Relaxed structures: P63/mmc MnTe(10-10) on R-3m NaYS2(0001)

1 cell of MnTe(10-10) on 2 of NaYS2(0001), with [1-210] along [11-20]; the film is strained by +4.3% and −3.7% in the plane and +0.0% along its normal. The learned potential PET-MAD placed the film on the substrate, for up to three pairs of terminations. DFT then relaxed up to 6 Å on each side of the interface, with the rest of the substrate held and the rest of the film rigid, and the same atoms of each slab alone.

The interface (14 Mn, 6 Na, 12 S, 14 Te and 6 Y atoms), relaxed in r2SCAN+rVV10:
52
Lattice="-1.9793 3.4283 0 -5.9381 -3.4283 0 0 0 60.48" pbc="T T F"
Na -3.988 -0.017 7.249
S -1.995 -1.152 8.598
S -5.93 -1.136 8.659
Y -1.961 1.151 10.111
Y -3.981 -2.298 10.177
S -3.938 0.014 11.652
S -0.023 -0.012 11.654
Na -5.938 -1.143 13.429
Na -1.979 -1.143 13.429
S -3.959 -2.286 15.192
S -1.979 1.143 15.192
Y -3.959 0 16.707
Y 0 0 16.707
S -5.938 -1.143 18.222
S -1.979 -1.143 18.222
Na -3.959 -2.286 19.985
Na -1.979 1.143 19.985
S -7.898 0.005 21.738
S -3.973 -0.014 21.734
Y -3.938 2.29 23.238
Y -5.953 -1.16 23.289
S -1.985 1.133 24.741
S -5.923 1.143 24.784
Na -3.92 0.01 26.219
Te -4.563 1.887 28.972
Mn -4.881 -0.583 30.339
Mn -2.251 0.935 30.314
Te -7.527 0.173 31.268
Te -3.558 0.178 32.702
Mn -6.058 1.02 33.813
Mn -3.029 2.768 33.804
Te -6.524 -1.536 35.002
Te -4.544 1.892 36.165
Mn -5.036 -0.68 37.365
Mn -2.069 1.037 37.365
Te -7.514 0.179 38.564
Te -3.555 0.178 39.728
Mn -6.026 1.034 40.928
Mn -3.058 2.751 40.927
Te -6.524 -1.536 42.127
Te -4.544 1.892 43.291
Mn -5.036 -0.68 44.49
Mn -2.069 1.037 44.49
Te -7.514 0.179 45.69
Te -3.555 0.178 46.853
Mn -6.003 1.051 48.118
Mn -3.081 2.74 48.113
Te -6.523 -1.535 49.264
Te -4.546 1.89 50.697
Mn -5.207 -0.778 51.724
Mn -1.903 1.131 51.72
Te -7.512 0.174 53.131

The strained slab of P63/mmc MnTe(10-10) alone (14 Mn and 14 Te atoms), relaxed in r2SCAN+rVV10:
28
Lattice="-1.9793 3.4283 0 -5.9381 -3.4283 0 0 0 38.4" pbc="T T F"
Te -4.547 1.889 7.194
Mn -4.843 -0.567 8.553
Mn -2.271 0.918 8.551
Te -7.515 0.176 9.501
Te -3.555 0.177 10.953
Mn -6.072 1.009 12.027
Mn -3.015 2.774 12.023
Te -6.524 -1.538 13.275
Te -4.544 1.89 14.438
Mn -5.036 -0.682 15.638
Mn -2.069 1.034 15.637
Te -7.513 0.177 16.837
Te -3.554 0.176 18.001
Mn -6.026 1.032 19.2
Mn -3.058 2.749 19.2
Te -6.524 -1.538 20.4
Te -4.544 1.89 21.564
Mn -5.036 -0.682 22.763
Mn -2.069 1.034 22.763
Te -7.513 0.177 23.963
Te -3.554 0.176 25.126
Mn -6.002 1.048 26.391
Mn -3.081 2.738 26.386
Te -6.523 -1.537 27.537
Te -4.546 1.888 28.969
Mn -5.207 -0.78 29.997
Mn -1.903 1.129 29.993
Te -7.512 0.171 31.404
